Relaxed surfaces of Ti4Ta2Ge5 (Ibam)

Miller indices refer to the conventional cell with roughly a = 8.0 Å, b = 17.1 Å, c = 5.3 Å. A slab's termination, or an adsorbate's site, needn't be the most stable one. Unless it was free, the lattice is the bulk crystal's, which may come from another functional.

A (100) slab (20 Ge, 8 Ta and 16 Ti atoms), relaxed in r2SCAN with the first 16 atoms held:
44
Lattice="5.298 0 0 0 16.9875 0 0 0 22.7369" pbc="T T F"
Ge 2.649 7.395 10.171
Ge 0 9.593 10.171
Ti 0 2.429 10.279
Ti 2.649 14.558 10.279
Ge 2.649 3.579 10.969
Ge 0 13.408 10.969
Ti 0 7.397 11.314
Ti 2.649 9.591 11.314
Ti 2.649 1.097 11.423
Ti 0 15.891 11.423
Ge 0 4.914 11.768
Ge 2.649 12.073 11.768
Ti 2.649 6.064 12.458
Ti 0 10.923 12.458
Ge 0 1.099 12.566
Ge 2.649 15.889 12.566
Ti 2.649 7.298 7.68
Ti 0 9.689 7.68
Ge 0 3.35 7.914
Ge 2.649 13.638 7.914
Ge 0 7.13 8.038
Ge 2.649 9.857 8.038
Ti 2.649 2.443 8.638
Ti 0 14.544 8.638
Ge 1.325 0 9.252
Ge 3.974 0 9.252
Ta 1.326 5.213 9.33
Ta 3.972 5.213 9.33
Ta 1.323 11.774 9.33
Ta 3.975 11.774 9.33
Ta 1.323 3.281 13.406
Ta 3.975 3.281 13.406
Ta 1.326 13.707 13.406
Ta 3.972 13.707 13.406
Ge 1.325 8.494 13.485
Ge 3.974 8.494 13.485
Ti 0 6.05 14.099
Ti 2.649 10.937 14.099
Ge 2.649 1.364 14.699
Ge 0 15.624 14.699
Ge 2.649 5.144 14.823
Ge 0 11.844 14.823
Ti 0 1.196 15.056
Ti 2.649 15.792 15.056

A (100) slab with CO added as an adsorbate (1 C, 20 Ge, 1 O, 8 Ta and 16 Ti atoms), relaxed in r2SCAN with the first 26 atoms held:
46
Lattice="5.298 0 0 0 16.9875 0 0 0 22.7369" pbc="T T F"
Ti 2.649 7.298 6.43
Ti 0 9.689 6.43
Ge 0 3.35 6.664
Ge 2.649 13.638 6.664
Ge 0 7.13 6.788
Ge 2.649 9.857 6.788
Ti 2.649 2.443 7.388
Ti 0 14.544 7.388
Ge 1.325 0 8.002
Ge 3.974 0 8.002
Ta 1.326 5.213 8.08
Ta 3.972 5.213 8.08
Ta 1.323 11.774 8.08
Ta 3.975 11.774 8.08
Ge 2.649 7.395 8.921
Ge 0 9.593 8.921
Ti 0 2.429 9.029
Ti 2.649 14.558 9.029
Ge 2.649 3.579 9.719
Ge 0 13.408 9.719
Ti 0 7.397 10.064
Ti 2.649 9.591 10.064
Ti 2.649 1.097 10.173
Ti 0 15.891 10.173
Ge 0 4.914 10.518
Ge 2.649 12.073 10.518
Ti 2.649 6.157 11.129
Ti 5.297 10.743 11.138
Ge 5.297 1.085 11.308
Ge 2.647 15.871 11.281
Ta 1.333 3.244 12.057
Ta 3.965 3.244 12.058
Ta 1.328 13.728 12.149
Ta 3.971 13.73 12.148
Ge 1.336 8.459 12.219
Ge 3.961 8.459 12.219
Ti 2.647 10.871 12.807
Ti 0 5.731 12.981
Ge 2.648 1.206 13.158
Ge 0.003 15.772 13.33
Ge 2.648 5.108 13.509
Ge 5.296 11.807 13.458
C 0 3.683 13.843
Ti 2.652 15.734 13.828
Ti 5.297 1.571 13.949
O 0.001 3.104 15.052

A (100) slab with CO added as an adsorbate (1 C, 20 Ge, 1 O, 8 Ta and 16 Ti atoms), relaxed in r2SCAN with the first 26 atoms held:
46
Lattice="5.298 0 0 0 16.9875 0 0 0 22.7369" pbc="T T F"
Ti 2.649 7.298 6.43
Ti 0 9.689 6.43
Ge 0 3.35 6.664
Ge 2.649 13.638 6.664
Ge 0 7.13 6.788
Ge 2.649 9.857 6.788
Ti 2.649 2.443 7.388
Ti 0 14.544 7.388
Ge 1.325 0 8.002
Ge 3.974 0 8.002
Ta 1.326 5.213 8.08
Ta 3.972 5.213 8.08
Ta 1.323 11.774 8.08
Ta 3.975 11.774 8.08
Ge 2.649 7.395 8.921
Ge 0 9.593 8.921
Ti 0 2.429 9.029
Ti 2.649 14.558 9.029
Ge 2.649 3.579 9.719
Ge 0 13.408 9.719
Ti 0 7.397 10.064
Ti 2.649 9.591 10.064
Ti 2.649 1.097 10.173
Ti 0 15.891 10.173
Ge 0 4.914 10.518
Ge 2.649 12.073 10.518
Ti 2.653 6.176 11.107
Ti 0.009 10.809 11.093
Ge 5.252 1.156 11.264
Ge 2.657 15.844 11.278
Ta 1.359 3.28 12.116
Ta 1.33 13.693 12.15
Ta 4.008 3.335 12.22
Ge 1.335 8.494 12.226
Ge 3.977 8.494 12.23
Ta 3.977 13.692 12.16
Ti 0.033 6.147 12.8
Ti 2.646 10.916 12.829
Ge 2.633 1.177 13.122
Ge 2.512 5.242 13.495
Ge 0.008 11.758 13.481
Ge 0.021 15.504 13.586
Ti 0.043 1.179 13.844
Ti 2.671 15.729 13.816
C 4.925 3.234 14.006
O 5.208 2.734 15.129

A (100) slab (20 Ge, 8 Ta and 16 Ti atoms), relaxed in r2SCAN with the first 26 atoms held:
44
Lattice="5.298 0 0 0 16.9875 0 0 0 22.7369" pbc="T T F"
Ti 2.649 7.298 6.43
Ti 0 9.689 6.43
Ge 0 3.35 6.664
Ge 2.649 13.638 6.664
Ge 0 7.13 6.788
Ge 2.649 9.857 6.788
Ti 2.649 2.443 7.388
Ti 0 14.544 7.388
Ge 1.325 0 8.002
Ge 3.974 0 8.002
Ta 1.326 5.213 8.08
Ta 3.972 5.213 8.08
Ta 1.323 11.774 8.08
Ta 3.975 11.774 8.08
Ge 2.649 7.395 8.921
Ge 0 9.593 8.921
Ti 0 2.429 9.029
Ti 2.649 14.558 9.029
Ge 2.649 3.579 9.719
Ge 0 13.408 9.719
Ti 0 7.397 10.064
Ti 2.649 9.591 10.064
Ti 2.649 1.097 10.173
Ti 0 15.891 10.173
Ge 0 4.914 10.518
Ge 2.649 12.073 10.518
Ti 2.649 6.198 11.107
Ti 5.297 10.789 11.106
Ge 5.296 1.187 11.219
Ge 2.649 15.797 11.219
Ta 1.326 3.32 12.155
Ta 3.973 3.321 12.157
Ge 1.326 8.489 12.218
Ge 3.973 8.493 12.219
Ta 1.322 13.667 12.159
Ta 3.974 13.665 12.157
Ti 0.001 6.093 12.83
Ti 2.646 10.886 12.825
Ge 2.648 1.425 13.475
Ge 2.649 5.232 13.493
Ge 5.295 11.751 13.491
Ge 5.293 15.565 13.475
Ti 5.296 1.14 13.704
Ti 2.643 15.85 13.702
